Relaxed structures: V(110) on S-ended Ti2SC(0001) (211 MAX structure)

The metal film is strained to fit the substrate, and the learned potential PET-MAD placed it. DFT then relaxed the substrate's upper half and the film's two nearest planes, with the rest of the film rigid.

The substrate's slab alone (16 C, 16 S and 32 Ti atoms), relaxed in r2SCAN+rVV10:
64
Lattice="-3.1954 -5.5347 0 9.5863 -5.5347 0 0 0 28.7442" pbc="T T F"
Ti 3.195 -7.379 5.5
Ti 6.39 -7.379 5.5
Ti -1.598 -4.612 5.5
Ti 1.597 -4.612 5.5
Ti 4.793 -4.612 5.5
Ti 7.988 -4.612 5.5
Ti 0 -1.844 5.5
Ti 3.195 -1.845 5.5
C 4.793 -8.302 6.503
C 0 -5.534 6.503
C 3.195 -5.534 6.503
C 6.391 -5.534 6.503
C -1.598 -2.767 6.503
C 1.598 -2.767 6.503
C 4.793 -2.767 6.503
C 0 0 6.503
Ti 6.391 -9.224 7.686
Ti 1.598 -6.457 7.686
Ti 4.793 -6.457 7.686
Ti 7.989 -6.457 7.686
Ti 0 -3.69 7.686
Ti 3.196 -3.69 7.686
Ti 6.391 -3.69 7.686
Ti 1.598 -0.922 7.686
S 3.195 -7.38 9.363
S 6.391 -7.38 9.363
S -1.598 -4.612 9.363
S 1.598 -4.612 9.363
S 4.793 -4.612 9.363
S 7.989 -4.612 9.363
S 0 -1.845 9.363
S 3.195 -1.845 9.363
Ti 6.391 -9.225 11.053
Ti 1.598 -6.457 11.053
Ti 4.793 -6.457 11.053
Ti 7.989 -6.457 11.053
Ti 0 -3.69 11.053
Ti 3.195 -3.69 11.053
Ti 6.391 -3.69 11.053
Ti 1.598 -0.923 11.053
C 4.793 -8.302 12.146
C 0 -5.535 12.146
C 3.195 -5.535 12.146
C 6.391 -5.535 12.146
C -1.598 -2.768 12.146
C 1.597 -2.768 12.146
C 4.793 -2.768 12.146
C 0 0 12.146
Ti 3.194 -7.38 13.4
Ti 6.39 -7.38 13.4
Ti -1.599 -4.612 13.4
Ti 1.597 -4.612 13.4
Ti 4.792 -4.612 13.4
Ti 7.988 -4.612 13.4
Ti -0.001 -1.845 13.4
Ti 3.194 -1.845 13.4
S 6.39 -9.224 14.904
S 1.597 -6.457 14.904
S 4.793 -6.457 14.904
S 7.988 -6.457 14.904
S 0 -3.69 14.904
S 3.195 -3.69 14.904
S 6.39 -3.69 14.904
S 1.597 -0.923 14.904

The strained film alone (44 V atoms), relaxed in r2SCAN+rVV10:
44
Lattice="-3.1954 -5.5347 0 9.5863 -5.5347 0 0 0 28.7442" pbc="T T F"
V 6.33 -10.91 17.37
V 4.007 -8.897 17.37
V 6.621 -8.394 17.37
V 1.683 -6.885 17.37
V 4.297 -6.382 17.37
V 6.911 -5.878 17.37
V -0.641 -4.872 17.37
V 1.973 -4.369 17.37
V 4.588 -3.866 17.37
V -0.351 -2.356 17.37
V 2.264 -1.853 17.37
V 5.168 -9.903 19.314
V 2.844 -7.89 19.314
V 5.458 -7.387 19.314
V 8.073 -6.884 19.314
V 0.52 -5.878 19.314
V 3.134 -5.374 19.314
V 5.749 -4.871 19.314
V -1.804 -3.865 19.314
V 0.81 -3.362 19.314
V 3.425 -2.859 19.314
V 1.101 -0.846 19.314
V 6.33 -10.908 21.371
V 4.006 -8.895 21.371
V 6.62 -8.392 21.371
V 1.682 -6.882 21.371
V 4.296 -6.379 21.371
V 6.911 -5.876 21.371
V -0.642 -4.87 21.371
V 1.972 -4.367 21.371
V 4.587 -3.863 21.371
V -0.352 -2.354 21.371
V 2.263 -1.851 21.371
V 5.168 -9.901 23.476
V 2.844 -7.889 23.476
V 5.458 -7.386 23.476
V 8.073 -6.882 23.476
V 0.52 -5.876 23.476
V 3.134 -5.373 23.476
V 5.749 -4.87 23.476
V -1.804 -3.864 23.476
V 0.81 -3.36 23.476
V 3.425 -2.857 23.476
V 1.101 -0.845 23.476
